Relaxed point defects in Y5Os4Ca7O24 (P1)

Each is one defect in a periodic cell, named by the atoms that it adds and removes. Nearby atoms may have rearranged, and its site needn't be the most stable one. Unless it was free, the lattice is the bulk crystal's, which may come from another functional.

One O vacancy (Ca14O47Os8Y10, net moment 0.2 μB), relaxed in r2SCAN:
79
Lattice="7.695 7.9886 0.0001 -0.36 7.9093 7.9947 7.9936 -0.0794 7.9945" pbc="T T T"
Ca 2.21 1.828 1.958
Ca 6.073 5.793 2.044
O 4.089 4.6 2.137
O 7.87 8.619 2.081
O 8.189 6.154 3.428
O 4.381 2.129 3.51
O 5.815 7.587 3.517
O 1.962 3.525 3.564
Y 4.019 -0.017 3.998
Os 3.841 3.958 3.989
Os 7.691 7.97 3.965
O 5.727 4.388 4.425
O 9.586 8.429 4.446
O 3.331 5.796 4.488
O 7.241 9.844 4.487
O 7.439 7.328 5.818
O 3.542 3.252 5.858
Ca 5.396 10.235 5.948
Ca 5.774 2.293 5.987
Ca 5.456 6.139 5.988
Ca 1.595 6.277 6.002
Y 9.239 10.12 5.984
O 8.536 4.225 6.067
Ca 9.632 6.332 6.083
O 4.245 8.205 6.106
O 8.162 12.222 6.096
O 12.48 8.182 6.156
O 7.612 2.073 7.443
O 9.634 8.568 7.416
O 5.646 12.379 7.44
O 5.983 4.393 7.484
O 1.725 8.433 7.482
O 7.175 10.075 7.459
O 3.286 6.038 7.594
O 11.49 6.085 7.554
Os 7.88 3.973 7.944
Y 7.982 -0.033 7.96
Y 3.858 3.921 7.98
Os 3.648 7.937 7.987
Y 7.648 7.949 7.977
Os 12.001 7.901 8.031
Y 3.548 11.935 7.989
Os 7.497 11.946 7.965
O 8.252 5.848 8.349
O 9.761 3.504 8.394
O 4.001 9.82 8.404
O 12.217 9.804 8.416
O 9.392 11.509 8.426
O 7.766 13.843 8.425
O 5.508 7.496 8.46
O 7.288 3.708 9.814
O 11.177 7.641 9.801
O 6.865 11.638 9.817
Ca 9.965 5.633 9.931
O 3.038 7.666 9.869
Ca 9.902 9.703 9.872
Ca 9.613 13.628 9.904
Ca 6.021 5.75 9.953
Ca 5.726 9.595 9.961
O 7.902 8.558 10.122
Ca 13.803 9.753 10.118
O 11.735 12.49 10.114
O 8.196 6.092 11.447
O 5.795 7.493 11.534
O 11.995 10.028 11.512
O 9.609 11.397 11.567
Y 7.5 11.92 11.941
Y 7.845 3.963 11.953
Os 7.669 7.905 11.977
Y 11.68 7.874 11.965
Os 11.479 11.868 11.969
O 13.393 12.24 12.356
O 9.557 8.338 12.47
O 7.243 9.758 12.543
O 11 13.715 12.483
O 7.434 7.237 13.838
O 11.206 11.192 13.853
Ca 13.152 13.972 13.851
Y 9.256 10.065 13.961
